Relaxed structures: F-43m CuI(100) on R-3m CuGaO2(01-12)

2 cells of CuI(100) on 2 of CuGaO2(01-12), with [001] along [2-1-10]; the film is strained by −0.1% and −1.1% in the plane and +1.0% along its normal. The learned potential PET-MAD placed the film on the substrate, for up to three pairs of terminations. DFT then relaxed up to 6 Å on each side of the interface, with the rest of the substrate held and the rest of the film rigid, and the same atoms of each slab alone.

The interface (32 Cu, 18 Ga, 14 I and 36 O atoms), relaxed in r2SCAN+rVV10:
100
Lattice="5.92 0 0 0 5.9763 0 0 0 56" pbc="T T F"
O 2.959 1.851 7.144
O 5.919 1.851 7.144
Cu 0.001 0.082 7.713
Cu 2.961 0.082 7.713
Ga 1.479 2.864 7.731
Ga 4.439 2.864 7.731
O 0.001 4.229 8.098
O 2.961 4.229 8.098
O 1.481 2.615 9.648
O 4.441 2.615 9.648
Cu 1.483 0.838 10.149
Cu 4.442 0.838 10.149
Ga 0 3.848 10.082
Ga 2.96 3.848 10.082
O 1.481 5.037 10.622
O 4.441 5.037 10.622
O 0 3.352 12.021
O 2.96 3.352 12.021
Cu 0 1.578 12.55
Cu 2.96 1.578 12.55
Ga 1.48 4.566 12.55
Ga 4.44 4.566 12.55
O 0 5.78 13.079
O 2.96 5.78 13.079
O 1.48 4.085 14.477
O 4.44 4.085 14.477
Cu 1.48 2.311 15.006
Cu 4.44 2.311 15.006
Ga 0 5.299 15.006
Ga 2.96 5.299 15.006
O 1.48 0.537 15.536
O 4.44 0.537 15.536
O 0 4.818 16.933
O 2.96 4.818 16.933
Ga 1.48 0.056 17.463
Ga 4.44 0.056 17.463
Cu 0 3.044 17.463
Cu 2.96 3.044 17.463
O 0 1.27 17.992
O 2.96 1.27 17.992
O 1.48 5.551 19.39
O 4.44 5.551 19.39
Ga 0 0.789 19.919
Ga 2.96 0.789 19.919
Cu 1.48 3.777 19.919
Cu 4.44 3.777 19.919
O 1.48 2.003 20.449
O 4.44 2.003 20.449
O 0 0.308 21.846
O 2.96 0.308 21.846
Ga 1.48 1.522 22.376
Ga 4.44 1.522 22.376
Cu 0 4.51 22.376
Cu 2.96 4.51 22.376
O 2.962 2.732 22.898
O 5.918 2.73 22.9
O 1.483 1.057 24.311
O 4.436 1.051 24.312
Ga 5.914 2.247 24.831
Ga 2.964 2.262 24.829
Cu 1.478 5.256 24.786
Cu 4.44 5.253 24.809
O 1.479 3.477 25.279
O 4.439 3.475 25.313
O 0.002 1.831 26.812
O 2.955 1.874 26.836
Cu 0.009 0.015 27.227
Cu 2.957 0.058 27.203
Ga 1.461 3.172 27.183
Ga 4.46 3.16 27.244
O 2.947 4.254 27.724
O 0.015 4.222 27.756
Cu 2.789 4.863 29.659
I 1.171 0.502 30.476
I 4.371 3.152 30.575
Cu 5.76 4.846 31.996
Cu 2.742 1.805 32.076
I 4.253 0.31 33.551
I 1.287 3.341 33.554
Cu 5.73 1.825 35.057
Cu 2.77 4.813 35.057
I 1.29 0.331 36.568
I 4.25 3.319 36.568
Cu 2.77 1.825 38.08
Cu 5.73 4.813 38.08
I 4.25 0.331 39.592
I 1.29 3.319 39.592
Cu 5.73 1.825 41.104
Cu 2.77 4.813 41.104
I 1.29 0.331 42.616
I 4.25 3.319 42.616
Cu 2.77 1.825 44.127
Cu 5.73 4.813 44.127
I 4.255 0.324 45.61
I 1.296 3.311 45.664
Cu 5.756 1.765 47.278
Cu 2.816 4.777 47.279
Cu 5.198 5.353 47.983
I 1.429 0.387 48.789
I 4.206 3.193 48.786

The strained slab of F-43m CuI(100) alone (14 Cu and 14 I atoms), relaxed in r2SCAN+rVV10:
28
Lattice="5.92 0 0 0 5.9763 0 0 0 32" pbc="T T F"
I 1.258 0.456 6.807
I 4.379 3.275 6.803
Cu 2.229 4.269 7.632
Cu 2.8 1.883 8.316
Cu 5.773 4.857 8.303
I 4.257 0.35 9.93
I 1.294 3.337 9.984
Cu 5.731 1.835 11.465
Cu 2.771 4.823 11.465
I 1.291 0.341 12.977
I 4.251 3.329 12.977
Cu 2.771 1.835 14.488
Cu 5.731 4.823 14.488
I 4.251 0.341 16
I 1.291 3.329 16
Cu 5.731 1.835 17.512
Cu 2.771 4.823 17.512
I 1.291 0.341 19.024
I 4.251 3.329 19.024
Cu 2.771 1.835 20.536
Cu 5.731 4.823 20.536
I 4.255 0.333 22.019
I 1.297 3.321 22.072
Cu 5.757 1.774 23.686
Cu 2.817 4.787 23.687
Cu 5.199 5.362 24.391
I 1.43 0.396 25.197
I 4.207 3.203 25.194

The interface (32 Cu, 18 Ga, 14 I and 36 O atoms), relaxed in r2SCAN+rVV10:
100
Lattice="5.92 0 0 0 5.9763 0 0 0 57.6" pbc="T T F"
O 2.959 1.851 6.56
O 5.919 1.851 6.56
Cu 0.001 0.082 7.129
Cu 2.961 0.082 7.129
Ga 1.479 2.864 7.147
Ga 4.439 2.864 7.147
O 0.001 4.229 7.514
O 2.961 4.229 7.514
O 1.481 2.615 9.064
O 4.441 2.615 9.064
Ga 0 3.848 9.498
Ga 2.96 3.848 9.498
Cu 1.483 0.838 9.565
Cu 4.442 0.838 9.565
O 1.481 5.037 10.038
O 4.441 5.037 10.038
O 0 3.352 11.437
O 2.96 3.352 11.437
Cu 0 1.578 11.966
Cu 2.96 1.578 11.966
Ga 1.48 4.566 11.966
Ga 4.44 4.566 11.966
O 0 5.78 12.495
O 2.96 5.78 12.495
O 1.48 4.085 13.893
O 4.44 4.085 13.893
Cu 1.48 2.311 14.422
Cu 4.44 2.311 14.422
Ga 0 5.299 14.422
Ga 2.96 5.299 14.422
O 1.48 0.537 14.952
O 4.44 0.537 14.952
O 0 4.818 16.349
O 2.96 4.818 16.349
Ga 1.48 0.056 16.879
Ga 4.44 0.056 16.879
Cu 0 3.044 16.879
Cu 2.96 3.044 16.879
O 0 1.27 17.408
O 2.96 1.27 17.408
O 1.48 5.551 18.806
O 4.44 5.551 18.806
Ga 0 0.789 19.335
Ga 2.96 0.789 19.335
Cu 1.48 3.777 19.335
Cu 4.44 3.777 19.335
O 1.48 2.003 19.864
O 4.44 2.003 19.864
O 0 0.308 21.262
O 2.96 0.308 21.262
Ga 1.48 1.522 21.791
Ga 4.44 1.522 21.791
Cu 0 4.51 21.791
Cu 2.96 4.51 21.791
O 2.962 2.731 22.313
O 5.918 2.731 22.314
O 4.439 1.049 23.721
O 1.48 1.054 23.718
Ga 2.961 2.247 24.249
Ga 5.918 2.248 24.249
Cu 1.48 5.256 24.198
Cu 4.44 5.25 24.207
O 1.481 3.481 24.693
O 4.439 3.476 24.714
O 0.011 1.834 26.213
O 2.951 1.838 26.221
Cu 0.024 0.003 26.609
Cu 2.937 0.009 26.619
Ga 1.481 3.2 26.602
Ga 4.437 3.188 26.636
O 0.005 4.213 27.196
O 2.954 4.221 27.198
I 4.666 1.21 29.289
Cu 5.278 2.478 31.328
Cu 3.449 0.636 31.366
I 1.438 1.534 32.591
I 4.399 4.504 32.563
Cu 2.959 2.994 34.095
Cu 5.915 5.957 34.087
I 4.433 1.492 35.603
I 1.473 4.481 35.603
Cu 5.913 2.987 37.115
Cu 2.953 5.975 37.115
I 1.473 1.492 38.627
I 4.433 4.481 38.627
Cu 2.953 2.987 40.138
Cu 5.913 5.975 40.138
I 4.433 1.492 41.65
I 1.473 4.481 41.65
Cu 5.913 2.987 43.162
Cu 2.953 5.975 43.162
I 1.473 1.492 44.674
I 4.433 4.481 44.674
Cu 2.958 2.995 46.187
Cu 5.912 5.961 46.187
I 4.437 1.494 47.699
I 1.477 4.484 47.714
Cu 2.394 0.567 48.948
Cu 0.556 2.427 48.952
I 1.476 1.491 51.054

The strained slab of F-43m CuI(100) alone (14 Cu and 14 I atoms), relaxed in r2SCAN+rVV10:
28
Lattice="5.92 0 0 0 5.9763 0 0 0 35.84" pbc="T T F"
I 4.436 1.489 7.02
Cu 3.518 0.561 9.115
Cu 5.352 2.42 9.116
I 4.436 4.479 10.346
I 1.475 1.49 10.36
Cu 2.954 2.992 11.871
Cu 0 5.961 11.872
I 4.438 1.49 13.384
I 1.478 4.479 13.384
Cu 5.918 2.985 14.896
Cu 2.958 5.973 14.896
I 1.478 1.49 16.408
I 4.438 4.479 16.408
Cu 2.958 2.985 17.92
Cu 5.918 5.973 17.92
I 4.438 1.49 19.432
I 1.478 4.479 19.432
Cu 5.918 2.985 20.944
Cu 2.958 5.973 20.944
I 1.478 1.49 22.455
I 4.438 4.479 22.455
Cu 2.962 2.993 23.968
Cu 5.917 5.959 23.968
I 4.442 1.492 25.48
I 1.482 4.481 25.495
Cu 2.399 0.565 26.73
Cu 0.561 2.425 26.734
I 1.481 1.489 28.835
